Relaxed surfaces of HfSc4N4 (C2/m)

Miller indices refer to the conventional cell with roughly a = 10.6 Å, b = 3.2 Å, c = 7.8 Å, beta = 119.5°. A slab's termination, or an adsorbate's site, needn't be the most stable one. Unless it was free, the lattice is the bulk crystal's, which may come from another functional.

A (31-2) slab (4 Hf, 16 N and 16 Sc atoms), relaxed in RPBE:
36
Lattice="7.1976 0 0 -0.0315 7.2335 0 0 0 22.0545" pbc="T T F"
Sc 5.691 4.452 7.486
N 2.172 0.69 7.612
N 3.593 3.648 7.582
N 0.704 5.052 7.583
N 4.994 6.48 7.583
Sc 4.208 1.436 7.66
Sc 1.503 2.943 7.692
Hf 2.855 5.772 7.742
Sc 0.032 7.115 7.671
N 2.869 5.786 9.844
Sc 5.02 6.593 9.8
Hf 2.15 0.722 9.906
N 4.322 1.451 9.855
Sc 6.495 2.073 9.949
N 1.431 2.876 9.877
Sc 3.554 3.593 9.901
Sc 0.731 5.05 9.913
N 7.165 7.21 9.86
Sc 4.302 1.514 12.105
Hf 1.449 2.864 12.149
Sc 2.837 5.771 12.142
N 2.168 0.71 12.178
N 6.475 2.136 12.199
N 3.6 3.61 12.195
N 0.699 5.034 12.21
Sc 0.013 7.227 12.154
Sc 5.745 4.228 12.254
Hf 0.713 5.048 14.313
Sc 2.096 0.644 14.362
Sc 6.589 2.151 14.394
N 1.427 2.897 14.443
Sc 3.535 3.705 14.383
N 5.772 4.34 14.472
N 2.864 5.768 14.471
N -0.025 7.173 14.472
Sc 5.074 6.369 14.569

A (31-2) slab with H added as an adsorbate (1 H, 4 Hf, 16 N and 16 Sc atoms), relaxed in RPBE with the first 18 atoms held:
37
Lattice="7.1976 0 0 -0.0315 7.2335 0 0 0 22.0545" pbc="T T F"
Sc 5.691 4.452 6.236
N 3.593 3.648 6.332
N 0.704 5.052 6.333
N 4.994 6.48 6.333
N 2.172 0.69 6.362
Sc 4.208 1.436 6.41
Sc 1.503 2.943 6.442
Sc 0.032 7.115 6.421
Hf 2.855 5.772 6.492
N 4.322 1.451 8.605
N 1.431 2.876 8.627
N 2.869 5.786 8.594
Sc 5.02 6.593 8.55
N 7.165 7.21 8.61
Hf 2.15 0.722 8.656
Sc 6.495 2.073 8.699
Sc 3.554 3.593 8.651
Sc 0.731 5.05 8.663
Sc 4.302 1.516 10.835
N 2.175 0.712 10.926
N 6.472 2.13 10.948
Hf 1.446 2.869 10.9
N 3.6 3.61 10.936
Sc 2.837 5.768 10.89
Sc 0.011 7.225 10.904
Sc 5.745 4.23 10.999
N 0.699 5.032 10.956
Sc 2.073 0.64 13.098
Sc 6.605 2.163 13.13
Sc 3.53 3.724 13.117
Hf 0.714 5.046 13.064
H 4.303 1.479 13.167
N 1.445 2.89 13.203
N 2.868 5.79 13.229
N 7.154 7.176 13.234
N 5.77 4.317 13.252
Sc 5.085 6.335 13.288
